Relaxed structures: Si0.5Ge0.5/Si0.75Ge0.25 on Si0.25Ge0.75(001)

Each layer is strained to the substrate's lattice, and an alloy is one quasirandom cell.

A superlattice of the two layers (Ge33Si63), relaxed in r2SCAN:
96
Lattice="7.9139 0 0 0 7.9139 0 0 0 32.6358" pbc="T T T"
Ge 3.944 0.003 0.68
Si 0.006 3.979 0.698
Si 3.952 3.954 0.657
Ge 0.013 7.89 0.723
Si 5.924 3.939 1.999
Si 1.991 3.98 2.01
Si 5.922 0.018 2.06
Si 1.992 7.893 2.084
Ge 2.004 1.998 3.396
Si 5.91 1.995 3.369
Si 2.011 5.917 3.387
Ge 5.905 5.919 3.389
Si 3.991 2.011 4.756
Ge 7.877 2.011 4.768
Ge 0.032 5.903 4.767
Si 3.929 5.903 4.765
Ge 3.959 0.002 6.104
Si 3.959 3.955 6.106
Ge 7.913 0 6.167
Si 7.912 3.957 6.164
Ge 1.995 3.924 7.506
Ge 5.92 3.989 7.508
Ge 1.997 0.032 7.568
Ge 5.917 7.883 7.57
Si 2.01 1.998 8.942
Ge 5.905 1.998 8.941
Ge 2.009 5.916 8.94
Si 5.903 5.915 8.94
Ge 0.031 2.013 10.314
Si 3.929 2.013 10.313
Si 3.987 5.901 10.311
Ge 7.88 5.901 10.313
Ge 7.91 0 11.714
Si 3.957 3.958 11.672
Si 7.912 3.957 11.724
Ge 3.96 7.913 11.655
Si 5.921 3.925 13.026
Si 1.992 3.989 13.022
Si 1.995 7.882 13.045
Si 5.918 0.031 13.062
Ge 2.008 1.978 14.369
Si 5.903 1.985 14.4
Si 2.007 5.935 14.387
Ge 5.906 5.928 14.387
Si 3.968 1.98 15.767
Ge 7.898 1.977 15.766
Ge 0.029 5.938 15.774
Si 3.929 5.935 15.764
Si 0.03 3.954 17.132
Si 3.924 3.96 17.083
Si 3.952 7.912 17.095
Si 0.002 0.004 17.154
Si 5.916 0.013 18.445
Ge 5.922 3.943 18.438
Si 1.996 0.002 18.459
Si 1.99 3.955 18.465
Si 2.014 1.975 19.786
Si 5.898 1.957 19.794
Si 1.988 5.939 19.803
Ge 5.924 5.959 19.841
Ge 7.913 1.967 21.117
Si 3.955 1.995 21.152
Si 0.034 5.943 21.153
Si 3.921 5.919 21.185
Ge 3.953 0.008 22.537
Si 3.932 3.949 22.507
Ge 0.026 3.973 22.521
Ge 0.004 7.894 22.554
Si 1.983 0.026 23.908
Si 2.007 3.93 23.886
Ge 5.906 3.961 23.904
Si 5.931 7.911 23.927
Si 1.983 1.977 25.238
Ge 1.988 5.937 25.245
Si 5.932 1.956 25.265
Si 5.929 5.958 25.273
Si 0.011 1.975 26.576
Si 3.947 1.969 26.586
Si 3.977 5.945 26.615
Si 7.897 5.94 26.604
Si 0.006 0.009 27.932
Si 3.953 0.005 27.941
Si 0.024 3.95 27.903
Si 3.934 3.953 27.902
Ge 5.935 3.926 29.245
Si 5.936 0.029 29.258
Si 1.98 3.961 29.254
Si 1.979 7.91 29.277
Si 2.001 1.986 30.583
Si 5.915 1.959 30.623
Si 1.976 5.927 30.613
Ge 5.94 5.956 30.627
Si 3.945 1.998 31.942
Ge 0.014 1.999 31.958
Si 0.026 5.915 31.977
Si 3.933 5.916 31.961
